Relaxed surfaces of Li2Sn2S3 (C2/c)

Miller indices refer to the conventional cell with roughly a = 13.2 Å, b = 4.3 Å, c = 12.8 Å, beta = 120.3°. A slab's termination, or an adsorbate's site, needn't be the most stable one. Unless it was free, the lattice is the bulk crystal's, which may come from another functional.

A (11-1) slab (12 Li, 18 S and 12 Sn atoms), relaxed in r2SCAN+rVV10:
42
Lattice="6.918 0 0 0.4369 11.2292 0 0 0 25.0685" pbc="T T F"
Sn 0.191 2.157 7.287
S 6.247 4.559 7.392
Li 4.582 10.464 7.635
Li 0.359 6.641 7.849
S 5.992 8.595 7.764
S 4.835 1.388 8.422
Sn 4.04 3.969 8.643
Sn 3.929 7.486 8.888
S 2.662 9.721 8.942
S 1.298 2.348 9.565
Li 0.274 4.439 9.641
Li 2.869 0.689 9.758
Sn 7.146 9.188 10.042
S 1.04 6.687 10.262
Sn 6.038 1.328 10.924
S 5.204 3.888 11.002
S 4.619 7.839 11.368
Li 3.233 9.753 11.418
Li 6.103 6.055 11.665
S 3.435 0.743 12.098
Sn 2.459 3.078 12.516
Sn 2.448 6.738 12.552
S 1.471 9.073 12.971
Li 5.722 3.761 13.404
Li 1.673 0.063 13.651
S 0.288 1.977 13.701
S 6.62 5.928 14.066
Sn 5.787 8.488 14.145
S 3.866 3.129 14.806
Sn 4.678 0.628 15.027
Li 2.037 9.127 15.311
Li 4.632 5.377 15.428
S 3.608 7.468 15.504
S 2.244 0.095 16.127
Sn 0.977 2.33 16.181
Sn 0.866 5.847 16.425
S 6.99 8.428 16.646
Li 4.548 3.175 17.219
S 5.833 1.221 17.305
Li 0.761 10.581 17.433
S 5.578 5.257 17.677
Sn 4.715 7.659 17.781

A (31-2) slab (16 Li, 24 S and 16 Sn atoms), relaxed in r2SCAN+rVV10 with the first 28 atoms held:
56
Lattice="9.0409 0 0 1.2711 11.1656 0 0 0 24.7026" pbc="T T F"
Li 3.498 3.638 10.144
Li 8.681 9.226 10.115
Sn 3.527 8.3 10.561
S 1.16 3.163 10.677
S 6.308 8.745 10.685
Sn 7.146 2.675 10.843
S 4.602 1.696 10.855
Sn 7.196 6.297 10.885
S 9.74 7.276 10.873
S 8.033 0.228 11.043
S 4.141 5.81 11.051
Sn 1.774 0.673 11.167
Li 1.803 5.334 11.584
Li 6.932 10.913 11.613
Li 0.687 3.2 13.118
Li 5.871 8.787 13.089
Sn 9.758 7.861 13.536
S 7.39 2.725 13.651
S 3.498 8.306 13.659
S 1.791 1.258 13.829
Sn 4.335 2.237 13.818
S 6.93 6.838 13.848
Sn 4.385 5.859 13.86
S 1.33 5.371 14.026
S 6.494 10.955 14.018
Sn 8.004 0.234 14.141
Li 8.034 4.896 14.559
Li 4.121 10.474 14.588
Li 6.22 4.073 7.316
Li 2.377 9.708 7.302
S 3.89 3.577 7.76
S 9.053 9.123 7.753
Sn 6.393 8.66 7.867
S 7.313 2.184 8.041
Sn 0.994 2.96 7.981
S 3.415 7.729 7.959
Sn 4.765 1.252 8.244
S 6.898 6.194 8.223
Sn 0.97 6.768 8.21
S 1.715 0.554 8.332
Li 8.365 0.211 8.632
Li 4.515 5.757 8.613
Li 7.016 2.777 16.09
Li 3.166 8.323 16.071
S 9.816 7.98 16.37
Sn 1.52 1.766 16.493
S 4.633 2.34 16.48
Sn 6.766 7.282 16.459
S 8.116 0.805 16.743
Sn 1.496 5.574 16.722
S 4.219 6.35 16.662
Sn 6.41 11.04 16.836
S 7.641 4.957 16.943
S 3.75 10.576 16.949
Li 5.312 4.461 17.386
Li 1.384 9.991 17.4

A (110) slab (12 Li, 18 S and 12 Sn atoms), relaxed in r2SCAN+rVV10:
42
Lattice="6.918 0 0 -0.7874 11.2101 0 0 0 25.5642" pbc="T T F"
Sn 2.531 4.129 7.611
Sn 5.558 9.741 7.606
S -0.365 7.485 8.146
S 3.511 1.861 8.163
Li 5.785 5.284 8.202
Li 1.913 10.885 8.206
S 0.344 3.639 8.866
S 3.379 9.232 8.876
Li 1.531 1.77 9.58
Li 4.586 7.368 9.58
S 3.883 5.048 9.72
S 0 10.667 9.71
Sn 4.687 2.586 10.441
Sn 0.819 8.212 10.431
Sn 4.211 10.382 11.15
Sn 1.183 4.78 11.151
S 2.303 2.509 11.799
S 5.348 8.13 11.798
Li 1.446 0.218 12.005
Li 4.536 5.821 12.009
S 6.019 4.147 12.79
S 2.132 9.741 12.774
Li 0.575 2.46 13.559
Li 3.616 8.067 13.555
S 6.636 0.169 13.765
S 2.803 5.758 13.766
Sn 3.94 3.506 14.415
Sn 0.05 9.108 14.414
Sn 4.252 0.092 15.123
Sn 0.415 5.676 15.133
S 4.269 8.84 15.844
S 1.234 3.221 15.854
Li 0.49 0.909 15.984
Li 3.566 6.521 15.984
S 4.773 4.656 16.689
S 0.889 10.249 16.698
S 5.428 0.817 17.401
Li 6.239 3.003 17.358
S 1.598 6.403 17.418
Li 2.367 8.604 17.362
Sn 2.593 4.148 17.958
Sn 5.621 9.76 17.953

A (010) slab (24 Li, 36 S and 24 Sn atoms), relaxed in r2SCAN+rVV10:
84
Lattice="12.777 0 0 6.1382 11.4203 0 0 0 26.6675" pbc="T T F"
Li 10.442 2.161 7.184
Li 14.861 9.259 7.184
S 9.583 0 7.291
S 12.775 2.499 7.383
S 12.528 8.921 7.383
Sn 14.305 4.523 7.492
Sn 10.999 6.897 7.492
S 6.263 5.71 8.942
Li 5.323 3.591 9.142
Li 7.204 7.829 9.142
Sn 8.005 0.941 9.161
Sn 1.291 1.189 9.249
S 9.354 3.143 9.155
S 2.976 3.193 9.185
S 12.652 5.71 9.227
S 9.551 8.227 9.185
S 15.95 8.277 9.155
Sn 11.236 10.232 9.249
Sn 17.299 10.479 9.161
Li 11.734 3.558 9.272
Li 13.569 7.862 9.272
Sn 7.887 4.751 10.779
Sn 4.64 6.669 10.779
S 9.583 0 11.096
S 6.365 2.706 11.155
S 6.162 8.714 11.155
Li 4.012 2.19 11.253
Li 10.329 2.253 11.253
S 12.824 2.503 11.275
S 12.48 8.917 11.275
Li 8.514 9.23 11.253
Li 14.974 9.167 11.253
S 3.194 0 11.527
Sn 14.433 4.715 11.577
Sn 10.87 6.705 11.577
Li 5.437 3.535 13.205
Li 7.09 7.885 13.205
Sn 1.488 1.045 13.302
S 3.03 3.14 13.318
S 9.419 3.14 13.35
S 12.652 5.71 13.273
S 9.496 8.28 13.318
S 15.885 8.28 13.35
Sn 11.039 10.375 13.302
Sn 7.876 1.045 13.366
S 6.263 5.71 13.395
Sn 17.427 10.375 13.366
Li 11.825 3.535 13.462
Li 13.478 7.885 13.462
S 9.583 0 15.14
Sn 8.045 4.715 15.09
Sn 4.482 6.705 15.09
Li 10.401 2.19 15.414
Li 3.941 2.253 15.414
S 6.436 2.503 15.392
S 6.091 8.917 15.392
Li 8.586 9.167 15.414
Li 14.903 9.23 15.414
S 12.754 2.706 15.513
S 12.55 8.714 15.513
S 3.194 0 15.572
Sn 14.275 4.751 15.889
Sn 11.028 6.669 15.889
Sn 7.679 1.189 17.419
Li 5.346 3.558 17.395
S 6.263 5.71 17.441
Li 7.181 7.862 17.395
Sn 17.624 10.232 17.419
Sn 1.616 0.941 17.506
S 2.965 3.143 17.513
S 9.364 3.193 17.482
Li 11.711 3.591 17.526
Li 13.593 7.829 17.526
S 15.94 8.227 17.482
S 9.562 8.277 17.513
Sn 10.911 10.479 17.506
S 12.652 5.71 17.726
Sn 7.917 4.523 19.175
Sn 4.61 6.897 19.175
S 6.387 2.499 19.285
S 6.14 8.921 19.285
S 3.194 0 19.377
Li 4.054 2.161 19.484
Li 8.473 9.259 19.484
